Relaxed crystal structures

AgInS2 (R-3m), relaxed in PBE:
{"group": "R-3m", "cell": {"a": 3.821, "c": 19.32}, "sites": [["Ag", "3a", 0, 0, 0], ["In", "3b", 0, 0, 0.5], ["S", "6c", 0, 0, 0.245]]}

AgInS2 (Pna21), relaxed in PBE:
{"group": "Pna2_1", "cell": {"a": 7.127, "b": 8.348, "c": 6.799}, "sites": [["Ag", "4a", 0.0886, 0.6242, 0], ["In", "4a", 0.0768, 0.1259, -0.0043], ["S", "4a", 0.0737, 0.1227, 0.3654], ["S", "4a", 0.0893, 0.6273, 0.3777]]}

AgInS2 (R32), relaxed in PBE:
{"group": "R32", "cell": {"a": 10.331, "c": 12.201}, "sites": [["Ag", "9d", 0.7526, 0, 0], ["In", "9e", 0.2403, 0, 0.5], ["S", "9d", 0.2566, 0, 0], ["S", "9e", 0.7562, 0, 0.5]]}

CdS (Pm-3n), relaxed in PBE:
{"group": "Pm-3n", "cell": {"a": 7.281}, "sites": [["Cd", "6c", 0.25, 0, 0.5], ["S", "6d", 0.25, 0.5, 0]]}

AgInS2 (P42/m), relaxed in PBE:
{"group": "P4_2/m", "cell": {"a": 6.602, "c": 6.769}, "sites": [["Ag", "2c", 0, 0.5, 0], ["In", "2e", 0, 0, 0.25], ["S", "4j", 0.1995, 0.2017, 0]]}

AgInS2 (I-4m2), relaxed in PBE:
{"group": "I-4m2", "cell": {"a": 12.976, "c": 8.161}, "sites": [["Ag", "8h", 0.1206, 0.6206, 0.75], ["In", "8i", 0.132, 0, 0.1505], ["S", "8i", 0.1488, 0, -0.1608], ["S", "8i", 0.262, 0, 0.3637]]}

AgInS2 (I-4m2), relaxed in PBE:
{"group": "I-4m2", "cell": {"a": 14.048, "c": 8.584}, "sites": [["Ag", "8h", 0.114, 0.614, 0.75], ["In", "8i", 0.1798, 0, 0.1131], ["S", "8g", 0.1552, 0.1552, 0], ["S", "8i", 0.2765, 0, 0.3485]]}

AgInS2 (F-43m), relaxed in PBE:
{"group": "F-43m", "cell": {"a": 16.034}, "sites": [["Ag", "16e", 0.3208, 0.3208, 0.3208], ["In", "16e", 0.0759, 0.0759, 0.0759], ["S", "16e", 0.9159, 0.9159, 0.9159], ["S", "16e", 0.1625, 0.1625, 0.1625]]}

AgInS2 (Cm), relaxed in PBE:
{"group": "Cm", "cell": {"a": 16.219, "b": 12.264, "c": 8.91, "beta": 112.02}, "sites": [["Ag", "4b", 0.1149, 0.1351, -0.3907], ["Ag", "4b", 0.1428, 0.3762, -0.1196], ["In", "4b", 0.0133, 0.1383, -0.1217], ["In", "2a", -0.1319, 0, 0.0118], ["In", "2a", 0.0918, 0, 0.2445], ["S", "4b", -0.0209, 0.1575, 0.1343], ["S", "2a", 0.141, 0, 0.005], ["S", "2a", -0.1129, 0, -0.2582], ["S", "4b", 0.0322, 0.2683, -0.3109], ["S", "2a", -0.2643, 0, 0.0755], ["S", "2a", 0.1939, 0, 0.5248]]}

AgInS2 (I-4m2), relaxed in PBE:
{"group": "I-4m2", "cell": {"a": 12.654, "c": 13.977}, "sites": [["Ag", "8h", 0.1177, 0.6177, 0.75], ["In", "8i", 0.1362, 0, 0.0872], ["S", "8i", 0.1473, 0, -0.1009], ["S", "8i", 0.321, 0, 0.1288]]}
